Relaxed point defects in In3AsSe6 (P-1)

Each is one defect in a periodic cell, named by the atoms that it adds and removes. Nearby atoms may have rearranged, and its site needn't be the most stable one. Unless it was free, the lattice is the bulk crystal's, which may come from another functional.

As in place of one Se atom (As7In18Se35, charge -1), relaxed in r2SCAN+rVV10:
60
Lattice="12.1257 -0.289 0.0407 5.9252 11.011 0.1483 -4.7269 -4.3194 12.0358" pbc="T T T"
Se 15.093 9.806 1.319
Se 11.055 9.9 1.303
Se 7.011 9.996 1.301
In 11.819 1.081 1.475
In 7.781 1.175 1.461
In 3.73 1.267 1.462
Se 9.8 2.843 1.78
Se 5.757 2.933 1.763
Se 1.714 3.038 1.751
Se 9.397 6.544 1.772
Se 13.448 6.451 1.799
Se 5.361 6.647 1.77
As 13.54 8.776 3.003
As 9.489 8.867 2.974
As 5.454 8.965 2.974
In 11.406 5.997 3.394
In 7.37 6.099 3.394
In 3.33 6.195 3.384
Se 7.624 0.421 4.115
Se 3.576 0.514 4.104
Se -0.463 0.621 4.096
In 5.656 2.247 4.376
In 9.699 2.159 4.398
In 1.614 2.353 4.374
Se 10.969 8.164 4.734
Se 6.944 8.269 4.733
Se 15.033 8.076 4.764
Se 7.695 4.078 4.938
Se 3.661 4.174 4.926
Se 11.744 3.993 4.957
Se 5.617 2.274 7.223
Se 1.587 2.4 7.23
Se 9.646 2.219 7.251
Se 6.422 -1.93 7.476
Se 2.364 -1.689 7.497
Se -1.758 -1.624 7.585
In 11.714 4.025 7.836
In 7.665 4.126 7.827
In 3.627 4.207 7.821
Se 5.695 5.908 8.04
Se 9.752 5.866 8.084
Se 1.673 6.054 8.059
In 5.924 0.254 8.757
In 1.781 0.427 8.941
In 10.069 0.321 8.971
As 7.933 -2.524 9.24
As 3.82 -2.423 9.227
As -0.232 -2.206 9.366
Se 7.896 -0.233 10.424
Se 3.943 -0.146 10.428
Se 11.616 3.378 10.476
Se 7.571 3.454 10.456
Se 3.527 3.55 10.453
As -0.174 0.005 10.609
In 9.6 5.136 10.729
In 5.563 5.231 10.702
In 1.52 5.331 10.711
Se 6.332 -3.63 10.938
Se 2.279 -3.527 10.917
Se -1.76 -3.446 10.926

In in place of one Se atom (As6In19Se35, charge +1), loosely relaxed in r2SCAN+rVV10:
60
Lattice="12.1257 -0.289 0.0407 5.9252 11.011 0.1483 -4.7269 -4.3194 12.0358" pbc="T T T"
In 7.727 1.071 1.341
In 11.809 1.127 1.337
Se 11.136 9.757 1.275
Se 15.136 9.792 1.302
Se 7.098 10.107 1.264
In 3.603 0.963 1.547
Se 9.737 2.787 1.641
Se 5.19 6.478 1.567
Se 5.641 2.735 1.702
Se 1.769 3.044 1.736
Se 9.403 6.438 1.678
Se 13.514 6.48 1.834
As 9.565 8.679 2.888
As 13.553 8.817 3.049
In 7.237 6.013 3.146
As 5.424 9.253 3.068
In 11.425 5.846 3.28
In 3.396 6.324 3.479
Se -0.476 0.577 3.962
Se 7.601 0.403 4.063
Se 3.557 0.434 4.184
In 9.575 2.198 4.3
In 5.611 2.21 4.364
In 1.705 2.356 4.413
Se 11.09 8.031 4.635
Se 6.842 8.139 4.62
Se 11.709 3.832 4.848
Se 7.65 4.102 4.824
Se 15.189 8.259 4.78
Se 3.703 4.22 4.902
Se 2.534 -2.253 7.081
Se 1.68 2.299 7.128
Se 5.679 2.319 7.185
Se 9.653 2.169 7.262
Se 6.211 -1.88 7.512
In 7.852 4.143 7.747
In 11.839 3.85 7.767
In 3.86 4.312 7.756
Se 1.766 5.942 7.915
In 1.535 -0.1 8.028
Se 5.949 5.997 8.001
Se 10.002 5.816 8.095
Se -1.041 -0.638 8.518
In 5.433 0.311 8.747
As 3.81 -2.618 9.042
As 7.749 -2.252 9.304
In 9.599 1.182 9.86
Se 3.246 -0.208 10.09
As -0.047 -1.646 10.426
Se 7.797 3.346 10.396
Se 11.875 3.28 10.435
Se 3.81 3.653 10.397
Se 7.278 -0.197 10.561
In 1.741 5.31 10.587
In 5.813 5.402 10.613
In 9.805 5.014 10.716
Se 2.281 -3.805 10.788
Se 6.437 -3.715 10.788
Se -1.642 -3.357 10.928
In -1.105 0.29 12.09

In in place of one Se atom (As6In19Se35, charge +3), relaxed in r2SCAN+rVV10:
60
Lattice="12.1257 -0.289 0.0407 5.9252 11.011 0.1483 -4.7269 -4.3194 12.0358" pbc="T T T"
In 11.509 9.841 1.24
Se 6.983 10.03 1.22
In 3.696 1.854 1.388
Se 15.372 9.758 1.358
In 11.827 1.154 1.451
In 7.906 1.528 1.452
Se 1.577 3.307 1.642
Se 9.934 3.068 1.736
Se 5.841 3.263 1.74
Se 9.456 6.543 1.837
Se 13.532 6.473 1.912
Se 5.329 6.724 1.873
As 13.687 8.847 2.896
As 5.487 9.058 2.889
As 9.359 8.842 3.025
In 7.376 6.056 3.365
In 11.459 6.103 3.509
In 3.349 6.347 3.605
Se 3.651 0.67 3.776
Se 7.671 0.559 3.93
Se 11.701 0.454 4.086
In 5.732 2.381 4.33
In 1.604 2.473 4.262
In 9.765 2.319 4.353
Se 7.359 8.461 4.51
Se 11.028 8.384 4.667
Se 14.966 8.303 4.852
Se 3.642 4.193 4.965
Se 7.731 4.155 5.026
Se 11.762 4.078 5.058
Se 5.611 2.24 7.233
Se 1.494 2.283 7.167
Se 9.592 2.147 7.257
Se -1.692 -1.927 7.501
Se 6.141 -2.129 7.617
Se 2.21 -1.944 7.615
In 3.476 4.076 7.767
In 11.631 3.918 7.913
In 7.614 4.03 7.936
Se 5.617 5.856 7.94
Se 13.708 5.664 8.211
Se 9.653 5.758 8.236
In 9.958 0.049 8.713
In 5.924 0.226 8.776
In 1.892 0.357 8.81
As -0.123 -2.463 9.233
As 7.776 -2.688 9.328
As 3.867 -2.522 9.255
Se 7.931 -0.284 10.372
Se -0.182 -0.151 10.361
Se 3.898 -0.206 10.409
Se 3.421 3.373 10.416
In 5.329 5.11 10.418
Se 11.515 3.168 10.515
Se 7.398 3.533 10.809
In 1.392 5.133 10.759
In 9.638 5.048 10.856
Se 6.237 -3.687 10.978
Se -1.654 -3.615 11.113
Se 2.278 -3.646 11.2

In in place of one Se atom (As6In19Se35, charge -1), relaxed in r2SCAN+rVV10:
60
Lattice="12.1257 -0.289 0.0407 5.9252 11.011 0.1483 -4.7269 -4.3194 12.0358" pbc="T T T"
Se 11.102 9.782 1.318
Se 15.116 9.806 1.317
Se 7.084 10.028 1.314
In 7.781 1.14 1.42
In 11.803 1.11 1.447
In 3.614 0.96 1.546
Se 5.639 2.807 1.684
Se 9.754 2.855 1.741
Se 9.403 6.513 1.749
Se 5.323 6.624 1.688
Se 1.765 2.976 1.798
Se 13.49 6.47 1.79
As 9.523 8.762 2.999
As 13.572 8.785 3.036
As 5.493 9.042 2.992
In 11.438 5.95 3.333
In 7.306 6.068 3.293
In 3.369 6.229 3.391
Se 11.613 0.303 4.056
Se 7.593 0.449 4.066
Se 3.585 0.444 4.213
In 5.601 2.245 4.407
In 9.656 2.211 4.374
In 1.621 2.283 4.455
Se 11.022 8.076 4.745
Se 6.967 8.227 4.708
Se 15.108 8.115 4.781
Se 11.748 3.955 4.884
Se 7.64 4.082 4.866
Se 3.661 4.178 4.903
Se 9.625 2.23 7.194
Se 1.586 2.331 7.194
Se 5.626 2.306 7.228
Se 2.226 -1.821 7.518
Se 6.44 -1.833 7.512
Se -1.611 -1.31 7.736
In 11.784 3.999 7.767
In 7.77 4.134 7.806
In 3.646 4.192 7.784
Se 5.779 5.9 8.006
Se 1.738 6.053 7.955
Se 9.859 5.878 8.082
In 5.768 0.309 8.811
In 1.303 0.317 9.04
As -0.017 -2.312 9.142
As 3.763 -2.4 9.239
As 7.959 -2.297 9.292
In 10.366 0.672 9.255
Se 3.716 -0.131 10.397
Se 7.829 -0.061 10.414
Se 7.663 3.454 10.446
Se 3.566 3.576 10.426
Se 11.75 3.427 10.456
In 1.661 5.464 10.624
In 9.705 5.124 10.696
In 5.638 5.205 10.666
Se 2.288 -3.592 10.882
Se 6.395 -3.572 10.92
Se -1.689 -3.488 10.905
In -0.838 -0.534 11.614

In in place of one Se atom (As6In19Se35, charge -3), loosely relaxed in r2SCAN+rVV10:
60
Lattice="12.1257 -0.289 0.0407 5.9252 11.011 0.1483 -4.7269 -4.3194 12.0358" pbc="T T T"
Se 15.057 9.745 1.312
Se 11.039 9.761 1.298
Se 7.019 9.937 1.316
In 11.81 1.043 1.415
In 3.676 1.061 1.482
In 7.824 1.122 1.465
Se 5.705 2.79 1.697
Se 13.381 6.441 1.736
Se 9.273 6.556 1.725
Se 5.238 6.66 1.689
Se 9.8 2.829 1.827
Se 1.739 2.945 1.798
As 9.452 8.83 3.005
As 13.503 8.767 3.009
As 5.451 9.041 3.051
In 11.308 5.981 3.293
In 7.213 6.115 3.326
In 3.247 6.17 3.33
Se -0.478 0.567 4.044
Se 3.576 0.427 4.149
Se 7.606 0.373 4.091
In 5.637 2.18 4.412
In 9.692 2.177 4.419
In 1.621 2.295 4.452
Se 11.788 4.027 4.848
Se 7.603 4.085 4.823
Se 15.016 8.027 4.762
Se 10.922 8.078 4.76
Se 6.96 8.258 4.774
Se 3.681 4.154 4.858
Se 9.493 2.206 7.094
Se 5.522 2.197 7.224
Se 1.448 2.345 7.183
Se 6.681 -1.82 7.373
Se -1.69 -1.763 7.632
In 11.661 4.029 7.679
In 7.629 4.12 7.733
In 3.51 4.161 7.723
Se 2.135 -1.292 7.826
Se 5.633 5.854 7.942
Se 13.77 5.779 7.995
Se 9.714 5.885 7.95
In 6.105 0.239 8.805
In 10.714 0.452 8.789
As 8.258 -2.358 9.101
As 3.77 -2.26 9.239
As -0.069 -2.2 9.414
In 1.719 0.845 9.688
Se 8.23 -0.144 10.284
Se 11.608 3.439 10.385
Se 3.435 3.545 10.397
Se 7.61 3.5 10.411
Se 4.299 -0.286 10.62
In 5.542 5.175 10.598
In 9.656 5.221 10.596
In 1.51 5.435 10.61
Se 6.361 -3.616 10.936
Se -1.69 -3.531 10.915
Se 2.338 -3.507 10.903
In -0.617 0.059 11.619

In in place of one Se atom (As6In19Se35, charge +2, atomic moments summing to 0.6 μB), relaxed in r2SCAN+rVV10:
60
Lattice="12.1257 -0.289 0.0407 5.9252 11.011 0.1483 -4.7269 -4.3194 12.0358" pbc="T T T"
In 3.717 4.568 0.226
Se 15.134 9.815 1.244
In 7.718 1.102 1.272
In 11.797 1.127 1.325
Se 11.104 9.767 1.259
Se 7.079 10.106 1.261
In 3.57 0.957 1.567
Se 9.731 2.817 1.562
Se 5.192 6.519 1.615
Se 5.596 2.752 1.706
Se 9.384 6.439 1.697
Se 1.745 3.048 1.769
Se 13.537 6.459 1.823
As 9.562 8.675 2.889
As 13.534 8.825 2.994
As 5.384 9.274 3.096
In 7.235 6.049 3.203
In 11.433 5.846 3.262
In 3.386 6.347 3.524
Se 11.628 0.315 3.991
Se 7.581 0.432 3.986
Se 3.553 0.439 4.198
In 9.559 2.231 4.198
In 5.596 2.218 4.376
In 1.701 2.36 4.429
Se 11.133 8.049 4.605
Se 6.796 8.177 4.663
Se 11.684 3.833 4.84
Se 7.642 4.097 4.837
Se 15.161 8.315 4.754
Se 3.697 4.233 4.929
Se 2.601 -2.178 7.065
Se 1.673 2.339 7.143
Se 9.649 2.172 7.23
Se 5.682 2.292 7.195
Se 6.172 -1.911 7.531
In 11.797 3.869 7.752
In 7.805 4.111 7.763
In 3.833 4.278 7.769
Se 1.735 5.922 7.979
Se 5.916 5.979 8.033
In 1.651 -0.042 8.083
Se 9.955 5.812 8.12
Se -0.945 -0.631 8.484
In 5.56 0.31 8.802
As 3.856 -2.606 9.032
As 7.812 -2.39 9.223
In 9.707 1.176 9.726
Se 3.362 -0.194 10.141
Se 11.775 3.206 10.418
Se 7.776 3.293 10.402
Se 3.778 3.601 10.405
As -0.057 -1.656 10.459
Se 7.524 -0.271 10.51
In 1.713 5.243 10.635
In 5.769 5.357 10.627
In 9.733 5.007 10.713
Se 2.205 -3.759 10.762
Se 6.444 -3.725 10.771
Se -1.678 -3.327 10.927

In in place of one Se atom (As6In19Se35, charge -2, atomic moments summing to 0.6 μB), loosely relaxed in r2SCAN+rVV10:
60
Lattice="12.1257 -0.289 0.0407 5.9252 11.011 0.1483 -4.7269 -4.3194 12.0358" pbc="T T T"
Se 11.017 9.787 1.28
Se 15.059 9.766 1.29
Se 7.01 9.974 1.306
In 11.803 1.071 1.407
In 3.666 1.079 1.473
In 7.809 1.125 1.459
Se 5.706 2.799 1.718
Se 13.396 6.433 1.736
Se 9.274 6.548 1.726
Se 5.257 6.653 1.738
Se 9.786 2.819 1.841
Se 1.745 2.971 1.793
As 9.432 8.818 2.988
As 13.48 8.764 2.962
As 5.459 9.081 3.059
In 11.316 5.959 3.286
In 7.244 6.092 3.364
In 3.248 6.179 3.365
Se -0.465 0.572 4.033
Se 7.61 0.373 4.093
Se 3.575 0.448 4.153
In 9.695 2.147 4.445
In 5.648 2.169 4.43
In 1.638 2.322 4.444
Se 10.921 8.073 4.723
Se 14.968 8.051 4.735
Se 6.965 8.26 4.767
Se 11.778 4.005 4.856
Se 7.641 4.058 4.866
Se 3.697 4.159 4.891
Se 9.581 2.145 7.153
Se 1.479 2.374 7.182
Se 5.564 2.219 7.254
Se -1.724 -1.89 7.443
Se 6.62 -1.809 7.378
In 11.665 3.998 7.7
In 3.537 4.2 7.734
In 7.638 4.093 7.756
Se 2.06 -1.252 7.853
Se 9.719 5.843 7.954
Se 13.767 5.788 8.008
Se 5.67 5.874 7.983
In -1.436 0.504 8.657
In 6.185 0.262 8.842
As 8.19 -2.489 9.053
As 3.757 -2.221 9.247
As -0.121 -2.147 9.258
In 1.699 0.947 9.7
Se 8.353 -0.22 10.266
Se 11.596 3.409 10.401
Se 7.599 3.493 10.421
Se 3.465 3.561 10.404
Se 4.318 -0.261 10.61
In 5.549 5.211 10.626
In 9.638 5.218 10.608
In 1.515 5.412 10.628
Se 6.357 -3.612 10.899
Se -1.74 -3.49 10.9
Se 2.332 -3.461 10.875
In -0.696 0.189 11.776

In in place of one As atom (As5In19Se36, charge -2), loosely relaxed in r2SCAN+rVV10:
60
Lattice="12.1257 -0.289 0.0407 5.9252 11.011 0.1483 -4.7269 -4.3194 12.0358" pbc="T T T"
Se 10.952 9.798 1.282
Se 14.931 9.767 1.27
Se 6.876 9.944 1.262
In 11.903 1.105 1.524
In 7.831 1.181 1.542
In 3.797 1.257 1.489
Se 13.126 6.53 1.699
Se 9.085 6.591 1.717
Se 5.081 6.701 1.708
Se 5.829 2.925 1.806
Se 1.808 3.065 1.796
Se 9.864 2.836 1.867
As 13.332 8.75 2.993
As 9.314 8.846 2.991
As 5.252 8.96 2.974
In 11.078 5.889 3.305
In 7.038 6.013 3.344
In 2.979 6.065 3.26
Se 3.625 0.488 4.098
Se -0.401 0.6 4.095
Se 7.673 0.404 4.163
In 1.734 2.369 4.439
In 9.811 2.129 4.514
In 5.745 2.241 4.472
Se 14.896 7.995 4.673
Se 10.837 8.089 4.698
Se 6.798 8.226 4.689
Se 3.831 4.272 4.942
Se 11.896 4.068 4.957
Se 7.84 4.151 4.963
Se 1.385 2.311 7.218
Se 9.515 2.149 7.301
Se 5.442 2.239 7.276
Se -1.676 -1.587 7.441
Se 6.503 -1.802 7.555
Se 2.388 -1.648 7.669
In 3.451 4.21 7.719
In 7.529 4.156 7.742
In 11.585 4.058 7.755
Se 13.717 5.814 8.107
Se 9.661 5.903 8.074
Se 5.644 5.995 8.144
In 10.436 0.288 8.901
In 6.39 0.441 8.924
In 2.34 0.67 9.042
As 8.165 -2.537 9.174
In 0.137 -2.38 9.192
As 4.125 -2.42 9.261
Se 7.46 3.424 10.387
Se 11.476 3.399 10.419
Se 3.345 3.493 10.391
Se 8.367 -0.321 10.507
Se 4.338 -0.233 10.553
Se 0.267 0.031 10.551
In 5.399 5.121 10.729
In 9.46 5.132 10.683
In 1.378 5.352 10.686
Se 2.364 -3.392 10.887
Se 6.417 -3.517 10.964
Se -1.637 -3.445 10.963
